Relaxed point defects in H2Si5C5 (Cmc21)

Each is one defect in a periodic cell, named by the atoms that it adds and removes. Nearby atoms may have rearranged, and its site needn't be the most stable one. Unless it was free, the lattice is the bulk crystal's, which may come from another functional.

One H vacancy (C120H47Si120, charge -1), relaxed in r2SCAN+rVV10:
287
Lattice="-12.3339 0 4.3639 0 0 -13.0917 -4.6252 -17.8067 0" pbc="T T T"
C -6.175 -14.294 -12.007
C -3.085 -11.212 -12.004
C -3.084 -8.135 -12.004
C -3.084 -5.061 -12.001
C -3.083 -2.02 -12.029
H -6.179 -17.027 -11.754
H -3.08 -1.107 -11.413
Si -9.237 -15.809 -10.898
Si -9.248 -12.754 -10.908
Si -6.158 -12.764 -10.908
Si -6.166 -9.679 -10.912
Si -3.085 -9.678 -10.913
Si -6.167 -6.601 -10.911
Si -3.083 -6.6 -10.911
Si -6.166 -3.525 -10.904
Si -3.081 -3.524 -10.905
Si -6.105 -15.829 -10.846
C -10.79 -15.787 -9.855
C -7.706 -15.79 -9.852
C -4.626 -15.807 -9.827
C -10.794 -12.748 -9.82
C -7.71 -12.749 -9.821
C -4.626 -12.74 -9.813
C -10.794 -9.673 -9.821
C -7.709 -9.674 -9.822
C -4.626 -9.669 -9.822
C -10.793 -6.598 -9.82
C -7.709 -6.598 -9.82
C -4.625 -6.597 -9.82
C -7.708 -3.522 -9.821
C -4.624 -3.521 -9.821
C -1.542 -3.522 -9.821
H -7.707 -0.773 -9.566
H -4.627 -0.772 -9.565
H -1.544 -0.764 -9.57
H -13.88 -16.694 -9.229
H -10.791 -16.696 -9.233
H -7.708 -16.695 -9.224
Si -4.626 -14.356 -8.764
Si -13.887 -14.288 -8.719
Si -10.796 -14.288 -8.724
Si -7.703 -14.293 -8.728
Si -13.88 -11.215 -8.73
Si -10.794 -11.214 -8.729
Si -7.709 -11.218 -8.731
Si -4.626 -11.22 -8.736
Si -13.876 -8.138 -8.73
Si -10.793 -8.138 -8.729
Si -7.709 -8.14 -8.73
Si -4.625 -8.139 -8.731
Si -10.793 -5.061 -8.726
Si -7.709 -5.062 -8.726
Si -4.625 -5.061 -8.727
Si -1.541 -5.059 -8.728
Si -10.793 -1.997 -8.712
Si -7.709 -2.001 -8.714
Si -4.624 -2 -8.714
Si -1.54 -1.988 -8.721
C -12.333 -2.017 -7.662
C -9.25 -2.02 -7.665
C -6.167 -2.021 -7.664
C -3.083 -2.022 -7.665
C -15.411 -14.294 -7.644
C -12.337 -14.288 -7.644
C -9.254 -14.287 -7.644
C -6.169 -14.289 -7.646
C -12.337 -11.212 -7.64
C -9.253 -11.212 -7.639
C -6.168 -11.212 -7.641
C -3.083 -11.212 -7.641
C -12.335 -8.137 -7.639
C -9.251 -8.137 -7.639
C -6.167 -8.137 -7.64
C -3.084 -8.137 -7.639
C -12.334 -5.061 -7.637
C -9.25 -5.062 -7.637
C -6.167 -5.062 -7.637
C -3.083 -5.062 -7.637
H -6.198 -17.064 -7.373
H -15.407 -17.026 -7.39
H -12.331 -17.039 -7.389
H -9.254 -17.04 -7.383
H -12.333 -1.103 -7.045
H -9.253 -1.107 -7.049
H -6.167 -1.109 -7.047
H -3.084 -1.109 -7.049
Si -6.17 -15.817 -6.558
Si -6.166 -12.762 -6.558
Si -6.167 -9.681 -6.551
Si -3.085 -9.681 -6.551
Si -15.481 -15.829 -6.483
Si -12.35 -15.81 -6.536
Si -9.253 -15.806 -6.537
Si -15.428 -12.764 -6.545
Si -12.339 -12.754 -6.546
Si -9.252 -12.753 -6.547
Si -12.335 -9.677 -6.547
Si -9.252 -9.677 -6.548
Si -12.335 -6.6 -6.547
Si -9.251 -6.6 -6.547
Si -6.167 -6.602 -6.548
Si -3.083 -6.601 -6.549
Si -12.334 -3.522 -6.54
Si -9.252 -3.524 -6.541
Si -6.167 -3.526 -6.541
Si -3.083 -3.524 -6.543
C -13.88 -15.79 -5.488
C -10.797 -15.787 -5.491
C -7.71 -15.786 -5.49
C -4.627 -15.794 -5.501
C -13.876 -12.749 -5.457
C -10.794 -12.748 -5.456
C -7.709 -12.748 -5.459
C -4.626 -12.75 -5.462
C -13.877 -9.674 -5.457
C -10.793 -9.673 -5.457
C -7.709 -9.673 -5.458
C -4.626 -9.673 -5.459
C -13.876 -6.598 -5.456
C -10.793 -6.598 -5.457
C -7.709 -6.597 -5.457
C -4.625 -6.597 -5.457
C -10.792 -3.522 -5.457
C -7.709 -3.522 -5.457
C -4.625 -3.522 -5.457
C -1.541 -3.521 -5.458
H -10.789 -0.764 -5.206
H -7.706 -0.773 -5.201
H -4.626 -0.772 -5.2
H -1.543 -0.771 -5.202
H -13.879 -16.695 -4.86
H -10.798 -16.696 -4.868
H -7.711 -16.696 -4.869
H -4.627 -16.703 -4.878
Si -13.884 -14.293 -4.365
Si -10.795 -14.287 -4.361
Si -7.707 -14.287 -4.365
Si -4.626 -14.292 -4.372
Si -13.877 -11.218 -4.367
Si -10.793 -11.214 -4.365
Si -7.708 -11.215 -4.369
Si -4.626 -11.218 -4.371
Si -13.876 -8.139 -4.366
Si -10.792 -8.138 -4.366
Si -7.709 -8.139 -4.367
Si -4.626 -8.139 -4.368
Si -10.792 -5.059 -4.364
Si -7.709 -5.061 -4.363
Si -4.625 -5.062 -4.363
Si -1.541 -5.06 -4.364
Si -10.793 -1.988 -4.357
Si -7.71 -2 -4.35
Si -4.626 -2.001 -4.351
Si -1.542 -2 -4.353
C -15.418 -14.289 -3.282
C -12.334 -14.286 -3.278
C -9.25 -14.287 -3.28
C -6.166 -14.29 -3.281
C -12.333 -11.212 -3.274
C -9.25 -11.212 -3.276
C -6.167 -11.212 -3.278
C -3.085 -11.212 -3.278
C -12.334 -8.136 -3.275
C -9.25 -8.136 -3.276
C -6.167 -8.135 -3.277
C -3.084 -8.135 -3.277
C -12.334 -5.06 -3.274
C -9.25 -5.061 -3.273
C -6.167 -5.061 -3.273
C -3.083 -5.06 -3.274
C -12.333 -2.019 -3.304
C -9.25 -2.022 -3.301
C -6.167 -2.021 -3.3
C -3.084 -2.021 -3.301
H -15.39 -17.063 -3.009
H -12.333 -17.039 -3.018
H -9.256 -17.038 -3.023
H -6.168 -17.039 -3.023
H -12.333 -1.099 -2.699
H -9.25 -1.109 -2.684
H -6.167 -1.11 -2.682
H -3.083 -1.109 -2.683
Si -15.418 -15.817 -2.194
Si -12.337 -15.805 -2.172
Si -9.25 -15.806 -2.173
Si -6.165 -15.808 -2.172
Si -15.42 -12.761 -2.193
Si -12.334 -12.753 -2.182
Si -9.248 -12.751 -2.182
Si -6.165 -12.753 -2.183
Si -12.334 -9.676 -2.184
Si -9.25 -9.676 -2.184
Si -6.167 -9.677 -2.185
Si -3.085 -9.677 -2.186
Si -12.334 -6.598 -2.184
Si -9.25 -6.6 -2.184
Si -6.168 -6.601 -2.184
Si -3.084 -6.6 -2.184
Si -12.333 -3.519 -2.181
Si -9.25 -3.524 -2.178
Si -6.167 -3.526 -2.176
Si -3.083 -3.525 -2.176
C -13.878 -15.785 -1.125
C -10.792 -15.787 -1.124
C -7.709 -15.788 -1.127
C -4.626 -15.788 -1.124
C -13.876 -12.747 -1.095
C -10.791 -12.748 -1.092
C -7.709 -12.748 -1.096
C -4.626 -12.749 -1.094
C -13.876 -9.673 -1.095
C -10.791 -9.673 -1.093
C -7.708 -9.672 -1.094
C -4.626 -9.671 -1.096
C -13.876 -6.597 -1.093
C -10.792 -6.597 -1.093
C -7.709 -6.597 -1.093
C -4.625 -6.596 -1.094
C -10.792 -3.522 -1.094
C -7.709 -3.522 -1.093
C -4.625 -3.521 -1.093
C -1.541 -3.521 -1.093
H -10.791 -0.772 -0.838
H -7.709 -0.773 -0.836
H -4.626 -0.773 -0.838
H -1.542 -0.774 -0.842
H -13.877 -16.696 -0.504
H -10.792 -16.696 -0.502
H -7.705 -16.695 -0.501
H -4.626 -16.694 -0.497
Si -13.877 -14.286 0
Si -10.789 -14.286 0.005
Si -7.698 -14.288 0.009
Si -4.626 -14.29 0.02
Si -13.877 -11.215 -0.004
Si -10.791 -11.213 -0.001
Si -7.706 -11.215 -0.001
Si -4.626 -11.215 -0.002
Si -13.876 -8.138 -0.004
Si -10.792 -8.137 -0.002
Si -7.708 -8.138 -0.001
Si -4.625 -8.137 -0.002
Si -10.792 -5.06 0
Si -7.709 -5.061 0.002
Si -4.625 -5.061 0.001
Si -1.541 -5.061 0.002
Si -10.792 -2 0.012
Si -7.708 -2.001 0.014
Si -4.624 -2 0.014
Si -1.539 -1.997 0.015
C -15.42 -14.29 1.082
C -12.334 -14.286 1.084
C -9.249 -14.288 1.085
C -12.334 -11.212 1.087
C -9.25 -11.212 1.089
C -6.167 -11.212 1.088
C -12.335 -8.136 1.088
C -9.251 -8.136 1.089
C -6.167 -8.135 1.088
C -12.334 -5.061 1.09
C -9.251 -5.061 1.091
C -6.167 -5.061 1.091
C -12.334 -2.022 1.062
C -9.25 -2.021 1.063
C -6.167 -2.021 1.063
H -15.419 -17.039 1.341
H -12.331 -17.038 1.34
H -9.254 -17.038 1.34
H -12.334 -1.11 1.68
H -9.25 -1.109 1.681
H -6.166 -1.109 1.681
Si -15.419 -15.808 2.192
Si -12.333 -15.806 2.191
Si -15.421 -12.753 2.181
Si -12.336 -12.751 2.183
Si -12.335 -9.676 2.18
Si -9.251 -9.677 2.181
Si -12.334 -6.6 2.18
Si -9.251 -6.6 2.181
Si -12.333 -3.525 2.188
Si -9.251 -3.525 2.188
C -13.875 -15.789 3.236
C -13.876 -12.748 3.267
C -13.877 -9.672 3.269
C -13.876 -6.597 3.27
C -10.792 -3.521 3.272
H -10.79 -0.774 3.523
